Relaxed crystal structures

CsAgBeS2 (Cmme), relaxed in r2SCAN:
{"group": "Cmme", "cell": {"a": 5.635, "b": 13.426, "c": 6.461}, "sites": [["Cs", "4g", 0, 0.25, 0.2486], ["Ag", "4c", 0, 0, 0], ["Be", "4b", 0.25, 0, 0.5], ["S", "8m", 0, 0.0865, 0.6768]]}

CsAg3S2 (C2/m), relaxed in r2SCAN:
{"group": "C2/m", "cell": {"a": 16.15, "b": 4.325, "c": 9.118, "beta": 112.87}, "sites": [["Cs", "4i", 0.8657, 0, 0.9586], ["Ag", "4i", 0.0601, 0, 0.4055], ["Ag", "4i", 0.5948, 0, 0.6439], ["Ag", "4i", 0.6895, 0, 0.4176], ["S", "4i", 0.1918, 0, 0.689], ["S", "4i", 0.477, 0, 0.7631]]}

CsAgSc2S4 (R3m), relaxed in r2SCAN:
{"group": "R3m", "cell": {"a": 3.814, "c": 44.516}, "sites": [["Cs", "3a", 0, 0, 0], ["Ag", "3a", 0, 0, 0.8265], ["Sc", "3a", 0, 0, 0.7579], ["Sc", "3a", 0, 0, 0.2441], ["S", "3a", 0, 0, 0.3938], ["S", "3a", 0, 0, 0.1241], ["S", "3a", 0, 0, 0.8807], ["S", "3a", 0, 0, 0.6097]]}

CsAgSc2S4 (R3m), relaxed in r2SCAN:
{"group": "R3m", "cell": {"a": 3.834, "c": 44.063}, "sites": [["Cs", "3a", 0, 0, 0], ["Ag", "3a", 0, 0, 0.8253], ["Sc", "3a", 0, 0, 0.4255], ["Sc", "3a", 0, 0, 0.5768], ["S", "3a", 0, 0, 0.7278], ["S", "3a", 0, 0, 0.1244], ["S", "3a", 0, 0, 0.88], ["S", "3a", 0, 0, 0.2759]]}

Cs2Ag2SnS4 (P42/mcm), relaxed in r2SCAN:
{"group": "P4_2/mcm", "cell": {"a": 6.374, "c": 13.498}, "sites": [["Cs", "4j", 0.2641, 0.2641, 0.5], ["Ag", "4e", 0, 0.5, 0.25], ["Sn", "2b", 0, 0, 0.25], ["S", "8o", 0.2204, 0.2204, 0.1487]]}

Cs2Ag2SnS4 (P2/c), relaxed in r2SCAN:
{"group": "P2/c", "cell": {"a": 7.657, "b": 6.384, "c": 12.545, "beta": 114.86}, "sites": [["Cs", "2f", 0.5, 0.5396, 0.25], ["Cs", "2d", 0.5, 0, 0], ["Ag", "2a", 0, 0, 0], ["Ag", "2e", 0, 0.7686, 0.25], ["Sn", "2e", 0, 0.2849, 0.25], ["S", "4g", 0.2102, 0.0514, 0.1993], ["S", "4g", 0.2074, 0.4899, 0.4114]]}

Cs2Ag2GeS4 (P2/c), relaxed in r2SCAN:
{"group": "P2/c", "cell": {"a": 7.448, "b": 6.374, "c": 12.574, "beta": 115.57}, "sites": [["Cs", "2f", 0.5, 0.5375, 0.25], ["Cs", "2d", 0.5, 0, 0], ["Ag", "2a", 0, 0, 0], ["Ag", "2e", 0, 0.7599, 0.25], ["Ge", "2e", 0, 0.2769, 0.25], ["S", "4g", 0.1991, 0.06, 0.2024], ["S", "4g", 0.1927, 0.4652, 0.4025]]}

Cs2Ag2SnS4 (Pccm), relaxed in r2SCAN:
{"group": "Pccm", "cell": {"a": 5.743, "b": 6.266, "c": 14.261}, "sites": [["Cs", "4q", 0.2623, 0.7415, 0], ["Ag", "2g", 0, 0.5, 0.25], ["Ag", "2h", 0.5, 0.5, 0.25], ["Sn", "2e", 0, 0, 0.25], ["S", "8r", 0.2354, 0.2244, 0.1485]]}

Cs2Ag2SnS4 (Pccm), relaxed in r2SCAN:
{"group": "Pccm", "cell": {"a": 5.999, "b": 6.434, "c": 14.121}, "sites": [["Cs", "4q", 0.2736, 0.2453, 0], ["Ag", "4i", 0.255, 0, 0.25], ["Sn", "2g", 0, 0.5, 0.25], ["S", "8r", 0.2197, 0.2869, 0.3559]]}

Cs2Ag2GeS4 (Pccm), relaxed in r2SCAN:
{"group": "Pccm", "cell": {"a": 5.957, "b": 6.396, "c": 13.676}, "sites": [["Cs", "4q", 0.2801, 0.2468, 0], ["Ag", "4i", 0.2517, 0, 0.25], ["Ge", "2g", 0, 0.5, 0.25], ["S", "8r", 0.2077, 0.3022, 0.3501]]}

Cs2Ag2SnS4 (P2/c), relaxed in r2SCAN:
{"group": "P2/c", "cell": {"a": 7.705, "b": 6.049, "c": 11.949, "beta": 112.1}, "sites": [["Cs", "2a", 0, 0, 0], ["Cs", "2e", 0, 0.4623, 0.25], ["Ag", "4g", 0.4957, 0.238, 0.4549], ["Sn", "2f", 0.5, 0.7407, 0.25], ["S", "4g", 0.2903, 0.0495, 0.817], ["S", "4g", 0.2979, 0.4672, 0.5778]]}
